Relaxed structures: Fm-3m Ac(100) on Fm-3m Th(100)

4 cells of Ac(100) on 5 of Th(100), with [01-1] along [01-3]; the film is strained by −0.8% and −0.8% in the plane and +1.1% along its normal. The learned potential PET-MAD placed the film on the substrate, for up to three pairs of terminations. DFT then relaxed up to 6 Å on each side of the interface, with the rest of the substrate held and the rest of the film rigid, and the same atoms of each slab alone.

The interface (Ac20Th25), relaxed in r2SCAN+rVV10:
45
Lattice="3.551 7.102 0 -7.102 3.551 0 0 0 38.4" pbc="T T F"
Th 0.003 0.007 7.61
Th -3.548 3.558 7.61
Th 0.003 3.558 7.61
Th -3.548 7.109 7.61
Th 0.003 7.109 7.61
Th -1.775 1.78 9.927
Th -5.326 5.331 9.927
Th -1.775 5.331 9.927
Th 1.776 5.331 9.927
Th -1.775 8.882 9.927
Th 0 0 12.278
Th -3.551 3.551 12.278
Th 0 3.551 12.278
Th -3.551 7.102 12.278
Th 0 7.102 12.278
Th -1.791 1.746 14.821
Th -5.374 5.317 14.81
Th -1.722 5.343 14.809
Th 1.784 5.374 14.825
Th -1.771 8.875 14.861
Th -3.454 3.585 17.232
Th -3.643 7.08 17.237
Th 0.001 3.557 17.297
Th 0.005 0.013 17.412
Th -0.011 7.111 17.436
Ac 1.55 5.186 20.25
Ac -1.523 1.897 20.253
Ac -5.01 3.843 20.282
Ac -2.115 6.615 20.275
Ac -1.795 4.383 23.224
Ac -5.326 6.188 23.196
Ac -0.043 7.937 23.187
Ac -3.543 9.752 23.21
Ac -0.902 1.743 25.933
Ac -4.453 3.519 25.933
Ac 0.873 5.294 25.933
Ac -2.678 7.07 25.933
Ac -1.8 4.411 28.634
Ac -5.351 6.187 28.634
Ac -0.025 7.962 28.634
Ac -3.576 9.738 28.634
Ac -0.922 1.752 31.252
Ac -4.473 3.528 31.252
Ac 0.854 5.303 31.252
Ac -2.697 7.079 31.252

The strained slab of Fm-3m Ac(100) alone (Ac20), relaxed in r2SCAN+rVV10:
20
Lattice="3.551 7.102 0 -7.102 3.551 0 0 0 24" pbc="T T F"
Ac -0.901 1.741 6.614
Ac -4.452 3.516 6.615
Ac 0.874 5.292 6.614
Ac -2.677 7.067 6.615
Ac -1.787 4.401 9.269
Ac -5.336 6.179 9.269
Ac -0.013 7.954 9.269
Ac -3.563 9.732 9.269
Ac -0.895 1.738 11.982
Ac -4.446 3.514 11.982
Ac 0.881 5.289 11.982
Ac -2.67 7.065 11.982
Ac -1.793 4.406 14.684
Ac -5.344 6.181 14.684
Ac -0.017 7.957 14.684
Ac -3.568 9.732 14.684
Ac -0.914 1.747 17.302
Ac -4.465 3.522 17.302
Ac 0.861 5.298 17.302
Ac -2.69 7.073 17.302
